Relaxed structures: CaPd4Sn2

Films of CaPd4Sn2 with (101) faces were cut to different thicknesses. Each has the bulk's composition, and bare surfaces. Indices refer to the conventional cell of the ordered crystal (I4/mcm). The in-plane lattice was held at the bulk's, and all atoms relaxed.

CaPd4Sn2 (I4/mcm), relaxed in PBEsol:
{"group": "I4/mcm", "cell": {"a": 7.902, "c": 8.605}, "sites": [["Ca", "4a", 0, 0, 0.25], ["Pd", "16l", 0.146, 0.354, 0.163], ["Sn", "8h", 0.1527, 0.3473, 0.5]]}

The (101) surface of CaPd4Sn2 (I4/mcm), 5.8 Å film, relaxed in r2SCAN:
14
Lattice="7.0987 -0.0005 0 -2.6418 6.5888 0 0 0 18.6228" pbc="T T F"
Pd 6.272 1.084 6.736
Sn 4.684 3.064 7.497
Sn -1.239 6.561 7.585
Ca 1.28 3.341 7.847
Pd 3.865 0.681 8.322
Pd 3.505 5.375 8.431
Pd -1.018 4.47 9.248
Pd 6.3 1.56 9.375
Pd 1.778 0.654 10.192
Pd 1.418 5.349 10.3
Ca 4.002 2.689 10.776
Sn 3.88 6.057 11.038
Sn 0.598 2.966 11.126
Pd -0.99 4.946 11.887

The (101) surface of CaPd4Sn2 (I4/mcm), 5.8 Å film, relaxed in PBEsol:
14
Lattice="7.0523 -0.0004 0 -2.6245 6.5458 0 0 0 18.6228" pbc="T T F"
Pd 6.195 1.056 6.747
Sn 4.647 3.049 7.508
Sn -1.244 6.532 7.595
Ca 1.269 3.34 7.872
Pd 3.844 0.662 8.323
Pd 3.469 5.347 8.43
Pd -1.02 4.445 9.263
Pd 6.268 1.546 9.359
Pd 1.779 0.643 10.192
Pd 1.404 5.329 10.3
Ca 3.979 2.65 10.75
Sn 3.867 6.005 11.028
Sn 0.601 2.941 11.115
Pd -0.947 4.935 11.876

The (101) surface of CaPd4Sn2 (I4/mcm), 8.7 Å film, relaxed in r2SCAN:
21
Lattice="7.0987 -0.0005 0 -2.6418 6.5888 0 0 0 21.5327" pbc="T T F"
Pd -0.176 1.305 6.713
Sn 4.92 2.938 7.334
Pd 3.892 5.324 7.642
Ca 1.29 3.853 7.862
Pd 4.414 0.477 8.154
Sn 1.795 0.302 8.339
Pd -0.479 1.744 9.306
Pd -1.26 4.403 9.398
Sn 3.577 5.81 10.219
Pd 0.914 5.722 10.427
Ca 3.985 2.156 10.766
Pd 1.34 0.633 11.106
Sn 0.43 3.137 11.314
Pd -1.718 4.713 12.135
Pd 2.622 4.447 12.227
Sn 0.438 6.022 13.194
Pd 2.267 1.93 13.378
Ca 6.564 0.285 13.671
Pd -0.138 3.249 13.891
Sn 4.363 3.314 14.199
Pd 2.102 4.565 14.819

The (101) surface of CaPd4Sn2 (I4/mcm), 8.7 Å film, relaxed in PBEsol:
21
Lattice="7.0523 -0.0004 0 -2.6245 6.5458 0 0 0 21.5327" pbc="T T F"
Pd -0.202 1.281 6.738
Sn 4.872 2.912 7.358
Pd 3.874 5.293 7.647
Ca 1.277 3.849 7.898
Pd 4.401 0.457 8.178
Sn 1.782 0.309 8.343
Pd -0.473 1.747 9.31
Pd -1.257 4.381 9.411
Sn 3.551 5.781 10.216
Pd 0.902 5.684 10.436
Ca 3.962 2.146 10.766
Pd 1.332 0.623 11.096
Sn 0.437 3.117 11.316
Pd -1.698 4.679 12.122
Pd 2.617 4.427 12.222
Sn 0.444 5.985 13.19
Pd 2.231 1.925 13.355
Ca 6.542 0.288 13.635
Pd -0.136 3.236 13.886
Sn 4.334 3.275 14.175
Pd 2.084 4.505 14.795

The (101) surface of CaPd4Sn2 (I4/mcm), 11.6 Å film, relaxed in r2SCAN:
28
Lattice="7.0987 -0.0005 0 -2.6418 6.5888 0 0 0 24.4426" pbc="T T F"
Pd -0.257 1.236 6.727
Sn 4.855 2.88 7.342
Pd 3.819 5.264 7.67
Ca 1.241 3.775 7.848
Pd 4.362 0.425 8.142
Sn 1.737 0.264 8.291
Pd -0.536 1.711 9.343
Pd -1.295 4.378 9.37
Sn 3.545 5.757 10.256
Pd 0.924 5.607 10.368
Ca 3.919 2.129 10.738
Pd 1.341 0.534 11.047
Sn 0.435 3.053 11.385
Pd -1.752 4.569 12.086
Pd 2.577 4.476 12.357
Sn 0.39 5.992 13.057
Pd 2.126 1.923 13.396
Ca 6.646 0.327 13.704
Pd -0.099 3.438 14.074
Sn 4.379 3.288 14.186
Pd 4.003 0.745 15.1
Pd 2.12 4.667 15.073
Sn 1.73 2.192 16.151
Pd 6.204 2.031 16.3
Ca -0.416 5.27 16.595
Pd 4.105 3.781 16.773
Sn 3.069 6.165 17.101
Pd 3.724 1.22 17.716

The (101) surface of CaPd4Sn2 (I4/mcm), 11.6 Å film, relaxed in PBEsol:
28
Lattice="7.0523 -0.0004 0 -2.6245 6.5458 0 0 0 24.4426" pbc="T T F"
Pd -0.287 1.211 6.764
Sn 4.796 2.852 7.371
Pd 3.79 5.23 7.687
Ca 1.22 3.764 7.887
Pd 4.34 0.404 8.174
Sn 1.718 0.267 8.309
Pd -0.54 1.705 9.357
Pd -1.3 4.349 9.387
Sn 3.512 5.721 10.268
Pd 0.901 5.566 10.38
Ca 3.89 2.115 10.756
Pd 1.326 0.527 11.053
Sn 0.433 3.031 11.39
Pd -1.738 4.539 12.08
Pd 2.558 4.448 12.363
Sn 0.387 5.955 13.053
Pd 2.118 1.913 13.389
Ca 6.606 0.325 13.687
Pd -0.081 3.42 14.062
Sn 4.36 3.265 14.175
Pd 3.984 0.735 15.086
Pd 2.12 4.638 15.055
Sn 1.726 2.174 16.134
Pd 6.156 2.036 16.268
Ca -0.4 5.223 16.555
Pd 4.082 3.756 16.755
Sn 3.076 6.134 17.072
Pd 3.731 1.229 17.679

The (101) surface of CaPd4Sn2 (I4/mcm), 14.5 Å film, relaxed in r2SCAN:
35
Lattice="7.0987 -0.0005 0 -2.6418 6.5888 0 0 0 27.3525" pbc="T T F"
Pd -0.161 1.27 6.704
Sn 4.941 2.9 7.326
Pd 3.912 5.291 7.646
Ca 1.315 3.796 7.846
Pd 4.435 0.443 8.118
Sn 1.815 0.268 8.284
Pd -0.465 1.705 9.315
Pd -1.233 4.379 9.391
Sn 3.608 5.756 10.236
Pd 0.994 5.641 10.355
Ca 3.987 2.142 10.727
Pd 1.39 0.532 11.033
Sn 0.453 3.071 11.352
Pd -1.737 4.595 12.13
Pd 2.603 4.471 12.327
Sn 0.434 6.009 13.075
Pd 2.205 1.92 13.327
Ca 6.627 0.369 13.676
Pd -0.029 3.431 14.025
Sn 4.425 3.309 14.278
Pd 2.191 4.749 15.026
Pd 3.921 0.767 15.222
Sn 1.691 2.233 16.001
Pd 6.085 2.158 16.319
Ca -0.485 5.168 16.626
Pd 3.876 3.692 16.998
Sn 3.01 6.16 17.117
Pd 0.766 0.873 18.038
Pd 3.533 1.155 17.961
Sn 5.682 2.454 19.068
Pd 4.87 4.951 19.234
Ca 2.044 3.303 19.506
Pd 2.466 6.27 19.706
Sn -0.138 6.335 20.026
Pd 0.249 0.993 20.649

The (101) surface of CaPd4Sn2 (I4/mcm), 14.5 Å film, relaxed in PBEsol:
35
Lattice="7.0523 -0.0004 0 -2.6245 6.5458 0 0 0 27.3525" pbc="T T F"
Pd -0.184 1.243 6.749
Sn 4.893 2.872 7.366
Pd 3.892 5.255 7.67
Ca 1.302 3.789 7.896
Pd 4.423 0.421 8.159
Sn 1.805 0.273 8.31
Pd -0.46 1.707 9.338
Pd -1.233 4.354 9.42
Sn 3.578 5.726 10.253
Pd 0.976 5.604 10.381
Ca 3.964 2.131 10.749
Pd 1.379 0.525 11.047
Sn 0.454 3.051 11.371
Pd -1.719 4.568 12.134
Pd 2.593 4.445 12.339
Sn 0.436 5.972 13.083
Pd 2.19 1.912 13.321
Ca 6.586 0.37 13.676
Pd -0.024 3.41 14.031
Sn 4.397 3.292 14.27
Pd 2.177 4.726 15.014
Pd 3.896 0.77 15.218
Sn 1.679 2.223 15.981
Pd 6.043 2.141 16.306
Ca -0.48 5.138 16.603
Pd 3.854 3.657 16.972
Sn 2.999 6.117 17.099
Pd 3.517 1.141 17.933
Pd 0.772 0.874 18.015
Sn 5.65 2.442 19.042
Pd 4.813 4.927 19.193
Ca 2.048 3.284 19.457
Pd 2.446 6.234 19.682
Sn -0.139 6.276 19.986
Pd 0.238 0.957 20.603
